Relaxed surfaces of In2Sn2O7 (Fd-3m)

Miller indices refer to the conventional cell with roughly a = 10.4 Å. A slab's termination, or an adsorbate's site, needn't be the most stable one. Unless it was free, the lattice is the bulk crystal's, which may come from another functional.

A (111) slab (16 In, 56 O and 16 Sn atoms), relaxed in r2SCAN with the first 38 atoms held:
88
Lattice="7.2371 0 0 0 12.5351 0 0 0 26.1582" pbc="T T F"
Sn 0 2.089 11.062
Sn 3.619 2.089 11.062
In 1.809 5.223 11.062
Sn 5.428 5.223 11.062
Sn 0 8.357 11.062
Sn 3.619 8.357 11.062
Sn 1.809 11.49 11.062
In 5.428 11.49 11.062
O 5.428 1.326 11.602
O 3.862 4.038 11.602
O 6.993 4.038 11.602
O 1.809 7.594 11.602
O 0.244 10.305 11.602
O 3.375 10.305 11.602
O 0.244 1.948 13.079
O 3.375 1.948 13.079
O 5.428 5.504 13.079
O 3.862 8.216 13.079
O 6.993 8.216 13.079
O 1.809 11.772 13.079
O 1.809 5.223 13.278
O 5.428 11.49 13.278
Sn 1.809 1.045 14.017
In 5.428 1.045 14.017
In 0 4.178 14.017
In 3.619 4.178 14.017
In 1.809 7.312 14.017
Sn 5.428 7.312 14.017
In 0 10.446 14.017
In 3.619 10.446 14.017
O 5.428 3.134 14.755
O 1.809 9.401 14.755
O 0.244 0.141 14.954
O 3.375 0.141 14.954
O 1.809 2.852 14.954
O 3.862 6.408 14.954
O 6.993 6.408 14.954
O 5.428 9.12 14.954
O 3.668 4.076 7.195
O 5.416 1.055 7.261
O 1.833 7.092 7.363
O 1.863 1.119 7.534
O 5.398 7.268 7.614
Sn 1.827 9.255 7.696
Sn 5.3 3.031 7.928
In 3.609 6.1 8.089
In 3.592 0.091 8.305
In 0.035 0.237 8.267
In 1.985 3.053 8.324
In 0.03 6.414 8.32
In 5.379 9.183 8.469
O 5.409 11.316 8.808
O 7.024 2.41 8.905
O 5.67 4.812 8.882
O 1.78 11.242 8.855
O 1.684 5.032 8.985
O 0.242 8.673 8.959
O 3.337 8.805 9.02
O 3.928 2.241 9.101
O 3.903 6.417 10.344
O 3.389 0.125 10.499
O 0.218 0.157 10.454
O 1.811 2.715 10.525
O 6.941 6.458 10.487
O 5.43 9.062 10.605
O 5.421 0.945 16.296
O 3.519 4.219 16.293
O 3.693 10.504 16.287
O 7.126 10.522 16.268
O 0.205 4.295 16.39
O 1.8 7.098 16.379
In 5.484 3.141 16.88
In 1.785 9.409 16.886
Sn 1.844 3.148 17.003
Sn 3.579 6.236 16.997
Sn 7.219 6.298 17.048
Sn 5.408 9.535 17.002
Sn 3.695 12.477 17.013
Sn 7.142 12.481 17.005
O 0.244 1.932 17.565
O 3.35 1.894 17.609
O 5.395 5.517 17.566
O 3.881 8.22 17.559
O 6.953 8.283 17.561
O 1.794 11.775 17.585
O 5.412 11.493 17.975
O 2.202 5.003 18.255
O 1.035 5.672 18.733

A (110) slab (12 In, 42 O and 12 Sn atoms), relaxed in r2SCAN with the first 34 atoms held:
66
Lattice="7.2371 0 0 0 10.2348 0 0 0 25.6833" pbc="T T F"
O 3.862 3.838 10.789
O 6.993 3.838 10.789
O 0.244 6.397 10.789
O 3.375 6.397 10.789
In 1.809 2.559 11.032
Sn 5.428 2.559 11.032
Sn 1.809 7.676 11.032
In 5.428 7.676 11.032
O 3.862 1.279 11.276
O 6.993 1.279 11.276
O 0.244 8.955 11.276
O 3.375 8.955 11.276
Sn 0 0 12.842
Sn 3.619 0 12.842
O 1.809 0.935 12.842
O 5.428 3.493 12.842
O 1.809 3.838 12.842
In 0 5.117 12.842
In 3.619 5.117 12.842
O 5.428 6.397 12.842
O 1.809 6.742 12.842
O 5.428 9.3 12.842
O 3.862 1.279 14.407
O 6.993 1.279 14.407
O 0.244 8.955 14.407
O 3.375 8.955 14.407
In 1.809 2.559 14.651
Sn 5.428 2.559 14.651
Sn 1.809 7.676 14.651
In 5.428 7.676 14.651
O 3.862 3.838 14.895
O 6.993 3.838 14.895
O 0.244 6.397 14.895
O 3.375 6.397 14.895
O 0.035 9.024 7.238
O 3.584 9.024 7.238
Sn 1.809 7.906 7.472
In 5.428 7.827 7.573
O 0.331 6.444 7.671
O 3.288 6.444 7.671
O 5.428 5.647 8.892
O 1.809 4.155 9.125
O 5.428 1.414 9.152
Sn 0.089 5.157 9.215
Sn 3.529 5.157 9.215
In 3.649 0.064 9.329
In 7.206 0.064 9.329
O 1.809 8.637 9.273
O 1.809 1.158 9.414
O 5.428 8.858 9.381
O 1.809 1.158 16.27
O 5.428 8.858 16.302
In 3.649 0.064 16.355
In 7.206 0.064 16.355
O 1.809 8.637 16.411
O 5.428 1.414 16.531
Sn 0.089 5.157 16.469
Sn 3.529 5.157 16.469
O 1.809 4.155 16.559
O 5.428 5.647 16.791
O 0.331 6.444 18.012
O 3.288 6.444 18.012
In 5.428 7.827 18.11
Sn 1.809 7.906 18.212
O 0.035 9.024 18.446
O 3.584 9.024 18.446

A (111) slab (8 In, 28 O and 8 Sn atoms), relaxed in r2SCAN with the first 19 atoms held:
44
Lattice="7.2371 0 0 -3.6186 6.2675 0 0 0 24.6809" pbc="T T F"
O 0.244 2.23 10.523
O 3.375 2.23 10.523
O 1.809 4.941 10.523
Sn 1.809 1.045 11.062
In 5.428 1.045 11.062
Sn 0 4.178 11.062
Sn 3.619 4.178 11.062
O -1.809 3.415 11.602
O -3.375 6.127 11.602
O -0.244 6.127 11.602
O 1.809 1.326 13.079
O 0.244 4.038 13.079
O 3.375 4.038 13.079
O 5.428 1.045 13.278
In 0 0 14.017
In 3.619 0 14.017
In -1.809 3.134 14.017
Sn 1.809 3.134 14.017
O -1.809 5.223 14.755
O -1.809 3.193 7.227
O -3.567 6.238 7.227
O -0.052 6.238 7.227
O 1.809 3.132 7.664
Sn -1.809 5.222 7.905
In -0.01 2.083 8.139
In 3.629 2.083 8.139
In 1.809 5.233 8.143
O 5.428 1.045 8.988
O 1.809 0.66 9.077
O -0.33 4.369 9.075
O 3.949 4.369 9.075
O 1.809 4.947 14.998
O 0.083 2.398 15.117
O 3.535 2.398 15.117
O 3.77 0.142 16.461
O 7.086 0.142 16.461
In -1.809 5.413 16.947
Sn 1.809 5.23 16.971
Sn -0.01 2.097 17.123
Sn 3.629 2.097 17.123
O 0.108 4.082 17.55
O 3.511 4.082 17.55
O 1.809 1.41 17.744
O 5.428 1.818 17.931

A (331) slab (20 In, 70 O and 20 Sn atoms), relaxed in r2SCAN with the first 43 atoms held:
110
Lattice="7.2371 0 0 3.6186 15.7729 0 0 0 26.0011" pbc="T T F"
Sn 3.619 0.83 10.986
Sn 7.237 0.83 10.986
In 5.428 8.717 10.986
Sn 9.046 8.717 10.986
O 9.046 15.693 11.2
O 3.375 7.527 11.516
O 7.481 7.527 11.516
O 5.428 13.203 11.787
O 9.046 12.867 11.866
O 3.862 5.037 12.103
O 6.993 5.037 12.103
O 3.862 2.435 12.216
O 6.993 2.435 12.216
In 1.809 3.736 12.16
Sn 5.428 3.736 12.16
In 3.619 11.622 12.16
In 7.237 11.622 12.16
O 9.046 10.041 12.532
O 5.428 10.377 12.453
O 3.862 15.717 12.803
O 6.993 15.717 12.803
O 5.428 7.551 13.119
Sn 3.619 6.641 13.334
Sn 7.237 6.641 13.334
Sn 5.428 14.528 13.334
In 9.046 14.528 13.334
O 1.809 5.732 13.548
O 3.862 13.338 13.864
O 6.993 13.338 13.864
O 5.428 3.241 14.135
O 1.809 2.906 14.214
In 3.619 1.66 14.508
In 7.237 1.66 14.508
In 5.428 9.547 14.508
Sn 9.046 9.547 14.508
O 3.375 10.848 14.451
O 7.481 10.848 14.451
O 3.375 8.246 14.564
O 7.481 8.246 14.564
O 5.428 0.415 14.801
O 1.809 0.079 14.88
O 3.862 5.755 15.151
O 6.993 5.755 15.151
O 3.19 6.699 6.743
O 7.943 9.511 7.117
O 1.82 1.233 7.425
Sn 8.949 7.844 7.423
O 7.033 6.934 7.544
In 5.005 7.491 7.458
O 3.559 9.092 7.606
O 5.45 14.238 7.781
O 9.061 14.906 7.914
In 3.816 15.699 7.902
In 7.071 15.701 7.894
O 5.519 11.154 7.995
O 7.172 4.107 8.138
O 3.686 4.174 8.237
O 9.162 11.806 8.256
Sn 7.4 10.847 8.475
In 1.81 3 8.646
Sn 5.429 3.15 8.631
Sn 3.654 10.825 8.57
O 4.064 1.67 9.095
O 6.79 1.658 9.103
O 1.862 7.275 9.363
O 5.251 7.062 9.572
In 7.21 5.831 9.665
Sn 5.47 13.522 9.747
In 9.087 13.714 9.81
O 3.806 12.368 9.904
O 7.171 12.357 9.886
O 3.949 14.927 9.898
O 6.94 14.935 9.891
In 3.567 5.726 9.989
O 5.457 4.327 10.205
O 1.752 4.582 10.207
O 7.365 9.714 10.167
O 3.511 9.836 10.363
O 1.813 1.725 10.624
O 9.002 13.339 15.462
In 1.821 4.739 15.659
Sn 3.566 12.428 15.789
Sn 7.197 12.415 15.798
Sn 5.432 4.662 15.902
O 5.368 11.549 15.987
O 3.736 3.522 16.407
O 5.502 8.651 16.354
O 9.069 8.97 16.43
O 7.151 3.583 16.455
In 9.046 15.185 16.634
O 3.724 0.875 16.706
O 7.153 0.931 16.651
In 3.678 7.449 16.821
In 7.261 7.388 16.836
O 6.947 14.119 16.918
O 3.841 14.168 16.88
Sn 5.415 15.443 16.884
O 1.856 6.325 17.004
O 5.433 6.13 17.336
O 7.419 11.306 17.539
O 2.989 11.599 17.526
In 5.619 10.082 17.875
Sn 9.06 10.075 18.03
Sn 3.506 2.365 18.054
Sn 7.397 2.368 18.053
O 3.713 9.119 18.414
O 1.786 0.897 18.487
O 1.844 3.442 18.503
O 7.407 8.895 18.551
O 5.448 2.301 18.732

A (211) slab (20 In, 70 O and 20 Sn atoms), relaxed in r2SCAN with the first 38 atoms held:
110
Lattice="7.2371 0 0 0 17.7272 0 0 0 24.7859" pbc="T T F"
O 1.809 10.88 10.585
O 1.809 15.312 10.585
O 3.862 3.494 11.208
O 6.993 3.494 11.208
O 3.862 16.79 11.208
O 6.993 16.79 11.208
In 0 5.909 11.348
In 3.619 5.909 11.348
Sn 0 14.773 11.348
Sn 3.619 14.773 11.348
O 0.244 8.324 11.489
O 3.375 8.324 11.489
O 0.244 12.756 11.489
O 3.375 12.756 11.489
O 5.428 0.938 12.111
O 5.428 14.233 12.111
O 1.809 0.739 12.393
In 1.809 2.955 12.393
Sn 5.428 2.955 12.393
O 1.809 5.17 12.393
Sn 1.809 11.818 12.393
In 5.428 11.818 12.393
O 5.428 4.971 12.674
O 5.428 9.403 12.674
O 0.244 10.88 13.297
O 3.375 10.88 13.297
O 0.244 15.312 13.297
O 3.375 15.312 13.297
In 0 0 13.438
In 3.619 0 13.438
Sn 0 8.864 13.438
Sn 3.619 8.864 13.438
O 3.862 2.415 13.578
O 6.993 2.415 13.578
O 3.862 6.847 13.578
O 6.993 6.847 13.578
O 1.809 8.324 14.201
O 1.809 12.756 14.201
O 0.974 6.773 6.479
O 0.053 1.957 7.042
O 3.821 5.957 6.968
O 6.014 15.992 7.033
In 7.142 0.011 7.405
Sn 0.293 8.118 7.673
O 2.104 3.524 7.82
Sn 2.068 5.573 7.784
O 5.369 12.466 8.034
Sn 5.521 14.431 8.054
O 5.728 7.89 8.295
O 1.572 16.759 8.259
In 5.261 5.7 8.4
O 1.961 12.697 8.493
O 5.31 3.518 8.634
O 0.618 9.857 8.567
In 1.863 14.761 8.561
O 0.169 5.091 8.785
Sn 0.097 2.977 8.85
O 1.493 7.327 9.131
O 3.614 9.582 9.146
O 3.973 14.742 9.229
O 6.853 0.853 9.347
Sn 3.465 3.013 9.26
In 3.696 11.658 9.276
O 7.035 14.246 9.31
O 3.842 0.955 9.359
In 0.115 11.834 9.356
O 3.208 5.233 9.47
O 1.696 2.258 10.072
In 1.857 0.091 10.213
Sn 1.926 8.956 10.158
In 5.317 8.79 10.277
Sn 5.361 0.101 10.38
O 5.589 11.04 10.404
O 5.441 6.614 10.514
O 5.441 17.022 14.272
Sn 5.361 5.808 14.406
O 5.589 12.596 14.382
In 5.317 14.846 14.509
In 1.857 5.818 14.573
Sn 1.926 14.681 14.628
O 1.696 3.651 14.714
O 3.208 0.676 15.316
O 3.842 4.954 15.426
O 6.853 5.056 15.439
In 0.115 11.802 15.429
Sn 3.465 2.896 15.526
O 7.035 9.39 15.476
In 3.696 11.978 15.51
O 3.973 8.895 15.557
O 3.614 14.054 15.64
O 1.493 16.31 15.655
Sn 0.097 2.932 15.936
O 0.169 0.818 16.001
O 5.31 2.391 16.152
In 1.863 8.875 16.225
O 0.618 13.779 16.219
O 1.961 10.939 16.293
In 5.261 0.209 16.385
O 1.572 6.877 16.527
O 5.728 15.746 16.491
Sn 5.521 9.205 16.732
O 5.369 11.17 16.752
Sn 2.068 0.336 17.001
O 2.104 2.385 16.966
Sn 0.293 15.518 17.113
In 7.142 5.898 17.38
O 0.053 3.952 17.744
O 6.014 7.644 17.753
O 3.821 17.679 17.818
O 0.974 16.864 18.307
